Relaxed structures from a DFT study of MoOCl adsorbed on Mo/Si-terminated tetragonal MoSi2(110)

They can include metastable forms and reference structures, such as a clean host or a free molecule. Learned potentials proposed many of the starting structures, and made any amorphous part.

A slab (ClMo29OSi56), relaxed in rev-vdW-DF2 with the first 42 atoms held:
87
Lattice="12.0174 0 0 -6.0044 10.4182 0 0 0 22.5" pbc="T T F"
Si 10.746 0.245 6
Mo 8.155 0.744 6
Si 5.564 1.243 6
Si 3.021 1.733 6
Mo 0.43 2.232 6
Si 9.857 2.732 6
Si 7.314 3.222 6
Mo 4.723 3.721 6
Si 2.132 4.22 6
Si -0.411 4.71 6
Mo -3.002 5.209 6
Si 6.424 5.708 6
Si 3.881 6.198 6
Mo 1.29 6.697 6
Si -1.301 7.197 6
Si -3.844 7.686 6
Mo 5.583 8.186 6
Si 2.992 8.685 6
Si 0.449 9.175 6
Mo -2.142 9.674 6
Si -4.733 10.173 6
Mo 0 0 8.274
Si 9.426 0.499 8.274
Si 6.884 0.989 8.274
Mo 4.293 1.488 8.274
Si 1.702 1.988 8.274
Si -0.841 2.477 8.274
Mo 8.585 2.977 8.274
Si 5.994 3.476 8.274
Si 3.451 3.966 8.274
Mo 0.86 4.465 8.274
Si -1.731 4.964 8.274
Si 7.744 5.454 8.274
Mo 5.153 5.953 8.274
Si 2.562 6.452 8.274
Si 0.019 6.942 8.274
Mo -2.572 7.441 8.274
Si 6.854 7.941 8.274
Si 4.312 8.431 8.274
Mo 1.721 8.93 8.274
Si -0.871 9.429 8.274
Si -3.413 9.919 8.274
Si 10.741 0.257 10.55
Mo 8.152 0.73 10.495
Mo 0.434 2.248 10.499
Mo 4.724 3.733 10.526
Mo -3.001 5.22 10.547
Mo 1.29 6.699 10.515
Mo -2.146 9.661 10.53
Si 5.564 1.235 10.552
Si 3.022 1.74 10.556
Si 9.864 2.724 10.552
Si 7.313 3.208 10.554
Si 2.138 4.221 10.565
Si -0.412 4.717 10.567
Si 6.429 5.707 10.615
Si 3.884 6.199 10.581
Si -1.303 7.195 10.583
Si -3.848 7.683 10.6
Mo 5.584 8.171 10.553
Si 2.995 8.68 10.562
Si 0.445 9.172 10.564
Si -4.732 10.191 10.559
Mo -0.017 0.066 12.695
Mo 4.299 1.487 12.7
Mo 8.595 2.919 12.693
Mo 0.871 4.479 12.71
Mo 1.726 8.921 12.71
Si 9.403 0.491 12.804
Si 6.905 0.961 12.804
Si 1.685 2.016 12.806
Si -0.811 2.507 12.812
Si 5.984 3.395 12.805
Si 3.481 3.963 12.837
Si -1.714 4.925 12.838
Si 2.558 6.429 12.807
Si 0.05 6.953 12.823
Mo -2.579 7.467 12.812
Si 6.864 8.158 12.843
Si 4.293 8.512 12.819
Si -0.883 9.433 12.823
Si -3.386 9.99 12.83
Si 7.811 5.276 12.866
Mo 5.167 5.916 12.855
Mo 7.206 6.686 14.669
O 5.501 6.13 14.891
Cl -2.651 7.444 15.401

A slab (ClMo29OSi56), relaxed in rev-vdW-DF2 with the first 42 atoms held:
87
Lattice="12.0174 0 0 -6.0044 10.4182 0 0 0 22.5" pbc="T T F"
Si 10.746 0.245 6
Mo 8.155 0.744 6
Si 5.564 1.243 6
Si 3.021 1.733 6
Mo 0.43 2.232 6
Si 9.857 2.732 6
Si 7.314 3.222 6
Mo 4.723 3.721 6
Si 2.132 4.22 6
Si -0.411 4.71 6
Mo -3.002 5.209 6
Si 6.424 5.708 6
Si 3.881 6.198 6
Mo 1.29 6.697 6
Si -1.301 7.197 6
Si -3.844 7.686 6
Mo 5.583 8.186 6
Si 2.992 8.685 6
Si 0.449 9.175 6
Mo -2.142 9.674 6
Si -4.733 10.173 6
Mo 0 0 8.274
Si 9.426 0.499 8.274
Si 6.884 0.989 8.274
Mo 4.293 1.488 8.274
Si 1.702 1.988 8.274
Si -0.841 2.477 8.274
Mo 8.585 2.977 8.274
Si 5.994 3.476 8.274
Si 3.451 3.966 8.274
Mo 0.86 4.465 8.274
Si -1.731 4.964 8.274
Si 7.744 5.454 8.274
Mo 5.153 5.953 8.274
Si 2.562 6.452 8.274
Si 0.019 6.942 8.274
Mo -2.572 7.441 8.274
Si 6.854 7.941 8.274
Si 4.312 8.431 8.274
Mo 1.721 8.93 8.274
Si -0.871 9.429 8.274
Si -3.413 9.919 8.274
Mo 8.157 0.757 10.523
Mo 0.433 2.229 10.51
Mo 4.721 3.72 10.508
Si -0.401 4.707 10.548
Si 6.413 5.71 10.549
Mo 1.292 6.697 10.511
Mo 5.579 8.188 10.512
Mo -2.143 9.669 10.52
Si 10.74 0.247 10.568
Si 5.571 1.242 10.566
Si 3.021 1.73 10.563
Si 9.859 2.731 10.586
Si 7.313 3.222 10.59
Si 2.146 4.215 10.556
Mo 9.015 5.204 10.573
Si 3.866 6.203 10.558
Si -1.298 7.199 10.59
Si -3.844 7.689 10.59
Si 2.992 8.688 10.564
Si 0.444 9.175 10.562
Si -4.73 10.17 10.566
Mo -0.003 0.003 12.709
Mo 4.294 1.476 12.706
Mo 0.882 4.45 12.689
Mo 5.129 5.955 12.692
Mo 1.719 8.944 12.704
Si 9.389 0.507 12.832
Si 6.928 0.975 12.838
Si 1.702 1.982 12.825
Si -0.761 2.451 12.81
Si 5.906 3.475 12.812
Si 3.466 3.963 12.839
Si -1.592 4.99 12.829
Si 7.626 5.535 12.827
Si 2.538 6.46 12.84
Si 0.091 6.947 12.83
Mo -2.57 7.441 12.809
Si 6.791 7.974 12.827
Si 4.316 8.428 12.825
Si -0.892 9.459 12.818
Si -3.385 9.928 12.817
Mo 8.587 2.991 12.867
Mo 8.995 5.11 14.732
O 8.634 3.339 14.899
Cl -2.598 7.374 15.414

A slab (ClMo29OSi56), relaxed in rev-vdW-DF2 with the first 42 atoms held:
87
Lattice="12.0174 0 0 -6.0044 10.4182 0 0 0 22.5" pbc="T T F"
Si 10.746 0.245 6
Mo 8.155 0.744 6
Si 5.564 1.243 6
Si 3.021 1.733 6
Mo 0.43 2.232 6
Si 9.857 2.732 6
Si 7.314 3.222 6
Mo 4.723 3.721 6
Si 2.132 4.22 6
Si -0.411 4.71 6
Mo -3.002 5.209 6
Si 6.424 5.708 6
Si 3.881 6.198 6
Mo 1.29 6.697 6
Si -1.301 7.197 6
Si -3.844 7.686 6
Mo 5.583 8.186 6
Si 2.992 8.685 6
Si 0.449 9.175 6
Mo -2.142 9.674 6
Si -4.733 10.173 6
Mo 0 0 8.274
Si 9.426 0.499 8.274
Si 6.884 0.989 8.274
Mo 4.293 1.488 8.274
Si 1.702 1.988 8.274
Si -0.841 2.477 8.274
Mo 8.585 2.977 8.274
Si 5.994 3.476 8.274
Si 3.451 3.966 8.274
Mo 0.86 4.465 8.274
Si -1.731 4.964 8.274
Si 7.744 5.454 8.274
Mo 5.153 5.953 8.274
Si 2.562 6.452 8.274
Si 0.019 6.942 8.274
Mo -2.572 7.441 8.274
Si 6.854 7.941 8.274
Si 4.312 8.431 8.274
Mo 1.721 8.93 8.274
Si -0.871 9.429 8.274
Si -3.413 9.919 8.274
Mo 8.162 0.747 10.515
Si 5.571 1.252 10.549
Mo 0.432 2.221 10.549
Mo 4.727 3.725 10.511
Mo 9.014 5.196 10.497
Mo 1.284 6.71 10.507
Si -3.852 7.652 10.549
Mo 5.571 8.195 10.531
Si -4.755 10.193 10.549
Si 10.743 0.243 10.596
Si 3.012 1.747 10.615
Si 9.866 2.728 10.557
Si 7.31 3.226 10.568
Si 2.13 4.231 10.559
Si -0.412 4.716 10.555
Si 6.423 5.7 10.559
Si 3.87 6.206 10.552
Si -1.292 7.199 10.564
Si 2.98 8.685 10.57
Si 0.442 9.188 10.578
Mo -2.132 9.689 10.551
Si -3.57 9.607 12.631
Mo 8.597 2.969 12.702
Mo 0.855 4.499 12.706
Mo 5.128 5.942 12.695
Mo -2.571 7.356 12.7
Mo 1.685 8.954 12.728
Si 9.402 0.497 12.832
Si 6.908 1.012 12.777
Mo 4.296 1.534 12.777
Si -0.834 2.505 12.812
Si 5.974 3.486 12.843
Si 3.476 3.989 12.8
Si -1.74 4.931 12.797
Si 7.76 5.409 12.814
Si 2.531 6.477 12.81
Si 0.024 6.945 12.833
Si 6.774 7.817 12.849
Si 4.3 8.436 12.828
Mo 6.036 10.372 12.832
Si 1.735 2.171 12.993
Si -0.879 9.366 13.059
O 4.498 0.065 14.294
Mo 2.494 0.497 14.516
Cl 0.256 0.22 15.385
